Relaxed surfaces of ZrZnGe (Pnma)

Miller indices refer to the conventional cell with roughly a = 6.6 Å, b = 3.9 Å, c = 7.8 Å. A slab's termination, or an adsorbate's site, needn't be the most stable one. Unless it was free, the lattice is the bulk crystal's, which may come from another functional.

A (210) slab (16 Ge, 16 Zn and 16 Zr atoms), relaxed in r2SCAN:
48
Lattice="7.9037 0 0 0 10.2653 0 0 0 24.1987" pbc="T T F"
Ge 6.924 2.607 7.449
Ge 4.931 7.74 7.449
Zr 5.436 5.04 7.937
Zr 6.419 10.173 7.937
Zn 4.397 1.982 8.082
Zn 7.458 7.114 8.082
Zn 0.456 4.554 8.283
Zn 3.496 9.687 8.283
Ge 2.954 3.94 8.758
Ge 0.998 9.072 8.758
Zr 1.27 1.613 8.887
Zr 2.682 6.746 8.887
Ge 4.928 0.454 10.164
Ge 6.927 5.587 10.164
Zr 6.517 2.82 10.306
Zr 5.338 7.952 10.306
Zn 4.455 5.031 10.607
Zn 7.401 10.164 10.607
Zn 3.335 2.238 10.97
Zn 0.617 7.37 10.97
Zr 1.36 4.473 11.273
Zr 2.592 9.605 11.273
Ge 0.906 1.712 11.626
Ge 3.046 6.845 11.626
Ge 4.857 3.421 12.573
Ge 6.998 8.553 12.573
Zr 5.312 0.66 12.926
Zr 6.544 5.792 12.926
Zn 7.287 2.895 13.229
Zn 4.568 8.027 13.229
Zn 0.503 0.101 13.592
Zn 3.449 5.234 13.592
Zr 2.565 2.313 13.892
Zr 1.386 7.446 13.892
Ge 0.976 4.679 14.035
Ge 2.976 9.811 14.035
Zr 5.221 3.52 15.311
Zr 6.634 8.652 15.311
Ge 6.906 1.193 15.441
Ge 4.949 6.326 15.441
Zn 4.407 0.578 15.916
Zn 7.448 5.711 15.916
Zn 0.445 3.151 16.116
Zn 3.506 8.284 16.116
Zr 1.484 0.093 16.261
Zr 2.468 5.225 16.261
Ge 2.972 2.526 16.75
Ge 0.979 7.658 16.75

A (210) slab with H added as an adsorbate (16 Ge, 1 H, 16 Zn and 16 Zr atoms), relaxed in r2SCAN with the first 24 atoms held:
49
Lattice="7.9037 0 0 0 10.2653 0 0 0 24.1987" pbc="T T F"
Ge 6.924 2.607 6.199
Ge 4.931 7.74 6.199
Zr 5.436 5.04 6.687
Zr 6.419 10.173 6.687
Zn 4.397 1.982 6.832
Zn 7.458 7.114 6.832
Zn 0.456 4.554 7.033
Zn 3.496 9.687 7.033
Ge 2.954 3.94 7.508
Ge 0.998 9.072 7.508
Zr 1.27 1.613 7.637
Zr 2.682 6.746 7.637
Ge 4.928 0.454 8.914
Ge 6.927 5.587 8.914
Zr 6.517 2.82 9.056
Zr 5.338 7.952 9.056
Zn 4.455 5.031 9.357
Zn 7.401 10.164 9.357
Zn 3.335 2.238 9.72
Zn 0.617 7.37 9.72
Zr 1.36 4.473 10.023
Zr 2.592 9.605 10.023
Ge 0.906 1.712 10.376
Ge 3.046 6.845 10.376
Ge 4.856 3.428 11.309
Ge 6.986 8.548 11.353
Zr 5.306 0.657 11.664
Zr 6.557 5.784 11.674
Zn 7.289 2.933 11.926
Zn 4.568 8.031 11.987
Zn 0.539 0.063 12.324
Zn 3.459 5.235 12.333
Zr 2.581 2.307 12.63
Zr 1.407 7.445 12.656
Ge 0.995 4.675 12.781
Ge 2.97 9.809 12.799
Ge 6.933 1.297 13.998
Zr 5.231 3.518 14.055
Zr 6.686 8.704 14.136
Ge 4.982 6.33 14.172
Zn 4.445 0.584 14.641
Zn 7.47 5.711 14.648
Zn 0.466 3.155 14.886
Zn 3.59 8.314 14.857
Zr 2.505 5.162 15.004
Zr 1.399 0.031 15.061
Ge 2.981 2.477 15.498
Ge 1.178 7.542 15.478
H 7.506 9.714 15.653

A (210) slab with H added as an adsorbate (16 Ge, 1 H, 16 Zn and 16 Zr atoms), relaxed in r2SCAN with the first 24 atoms held:
49
Lattice="7.9037 0 0 0 10.2653 0 0 0 24.1987" pbc="T T F"
Ge 6.924 2.607 6.199
Ge 4.931 7.74 6.199
Zr 5.436 5.04 6.687
Zr 6.419 10.173 6.687
Zn 4.397 1.982 6.832
Zn 7.458 7.114 6.832
Zn 0.456 4.554 7.033
Zn 3.496 9.687 7.033
Ge 2.954 3.94 7.508
Ge 0.998 9.072 7.508
Zr 1.27 1.613 7.637
Zr 2.682 6.746 7.637
Ge 4.928 0.454 8.914
Ge 6.927 5.587 8.914
Zr 6.517 2.82 9.056
Zr 5.338 7.952 9.056
Zn 4.455 5.031 9.357
Zn 7.401 10.164 9.357
Zn 3.335 2.238 9.72
Zn 0.617 7.37 9.72
Zr 1.36 4.473 10.023
Zr 2.592 9.605 10.023
Ge 0.906 1.712 10.376
Ge 3.046 6.845 10.376
Ge 4.85 3.426 11.303
Ge 7.007 8.558 11.329
Zr 5.324 0.667 11.668
Zr 6.539 5.787 11.676
Zn 7.266 2.892 11.971
Zn 4.585 8.036 11.976
Zn 3.431 5.225 12.344
Zn 0.506 0.114 12.356
Zr 2.587 2.32 12.646
Zr 1.401 7.458 12.642
Ge 0.971 4.652 12.757
Ge 2.98 9.809 12.767
Zr 5.177 3.499 14.023
Zr 6.643 8.682 14.077
Ge 6.895 1.207 14.229
Ge 4.927 6.31 14.191
Zn 7.48 5.948 14.488
Zn 4.44 0.539 14.66
Zn 0.672 2.935 14.851
Zn 3.539 8.291 14.876
Zr 1.511 0.086 15.013
Zr 2.424 5.178 15.011
Ge 3.087 2.472 15.545
Ge 1.048 7.699 15.529
H 0.445 4.487 15.603

A (210) slab with H added as an adsorbate (16 Ge, 1 H, 16 Zn and 16 Zr atoms), relaxed in r2SCAN with the first 24 atoms held:
49
Lattice="7.9037 0 0 0 10.2653 0 0 0 24.1987" pbc="T T F"
Ge 6.924 2.607 6.199
Ge 4.931 7.74 6.199
Zr 5.436 5.04 6.687
Zr 6.419 10.173 6.687
Zn 4.397 1.982 6.832
Zn 7.458 7.114 6.832
Zn 0.456 4.554 7.033
Zn 3.496 9.687 7.033
Ge 2.954 3.94 7.508
Ge 0.998 9.072 7.508
Zr 1.27 1.613 7.637
Zr 2.682 6.746 7.637
Ge 4.928 0.454 8.914
Ge 6.927 5.587 8.914
Zr 6.517 2.82 9.056
Zr 5.338 7.952 9.056
Zn 4.455 5.031 9.357
Zn 7.401 10.164 9.357
Zn 3.335 2.238 9.72
Zn 0.617 7.37 9.72
Zr 1.36 4.473 10.023
Zr 2.592 9.605 10.023
Ge 0.906 1.712 10.376
Ge 3.046 6.845 10.376
Ge 4.864 3.417 11.325
Ge 7.004 8.554 11.315
Zr 5.316 0.664 11.677
Zr 6.541 5.79 11.661
Zn 7.285 2.901 11.972
Zn 4.578 8.054 11.951
Zn 0.51 0.097 12.338
Zn 3.424 5.209 12.316
Zr 2.573 2.301 12.632
Zr 1.392 7.453 12.652
Ge 0.975 4.678 12.793
Ge 2.971 9.808 12.78
Zr 5.248 3.551 14.072
Ge 4.883 6.386 14.112
Zr 6.637 8.662 14.054
Ge 6.875 1.157 14.178
Zn 7.4 5.864 14.528
Zn 4.379 0.594 14.668
Zn 0.548 3 14.768
Zn 3.494 8.315 14.893
Zr 1.472 0.082 15.014
Zr 2.53 5.254 15.007
H 7.034 4.204 15.207
Ge 2.999 2.551 15.542
Ge 0.977 7.641 15.541

A (210) slab with H added as an adsorbate (16 Ge, 1 H, 16 Zn and 16 Zr atoms), relaxed in r2SCAN with the first 24 atoms held:
49
Lattice="7.9037 0 0 0 10.2653 0 0 0 24.1987" pbc="T T F"
Ge 6.924 2.607 6.199
Ge 4.931 7.74 6.199
Zr 5.436 5.04 6.687
Zr 6.419 10.173 6.687
Zn 4.397 1.982 6.832
Zn 7.458 7.114 6.832
Zn 0.456 4.554 7.033
Zn 3.496 9.687 7.033
Ge 2.954 3.94 7.508
Ge 0.998 9.072 7.508
Zr 1.27 1.613 7.637
Zr 2.682 6.746 7.637
Ge 4.928 0.454 8.914
Ge 6.927 5.587 8.914
Zr 6.517 2.82 9.056
Zr 5.338 7.952 9.056
Zn 4.455 5.031 9.357
Zn 7.401 10.164 9.357
Zn 3.335 2.238 9.72
Zn 0.617 7.37 9.72
Zr 1.36 4.473 10.023
Zr 2.592 9.605 10.023
Ge 0.906 1.712 10.376
Ge 3.046 6.845 10.376
Ge 4.826 3.43 11.317
Ge 7.006 8.56 11.324
Zr 5.309 0.664 11.663
Zr 6.557 5.8 11.687
Zn 7.284 2.915 11.917
Zn 4.57 8.049 11.964
Zn 0.543 0.079 12.346
Zn 3.431 5.243 12.339
Zr 1.393 7.433 12.639
Zr 2.547 2.326 12.672
Ge 0.939 4.649 12.835
Ge 2.984 9.824 12.813
Zr 5.332 3.573 14.023
Ge 6.902 1.221 14.06
Zr 6.629 8.684 14.06
Ge 4.953 6.347 14.165
Zn 4.417 0.583 14.683
Zn 7.469 5.689 14.741
Zn 3.491 8.301 14.881
Zr 2.46 5.231 15.001
Zr 1.434 0.171 15.111
Zn 0.513 2.99 15.22
Ge 3.16 2.627 15.439
Ge 0.98 7.69 15.49
H 0.707 1.515 16.361
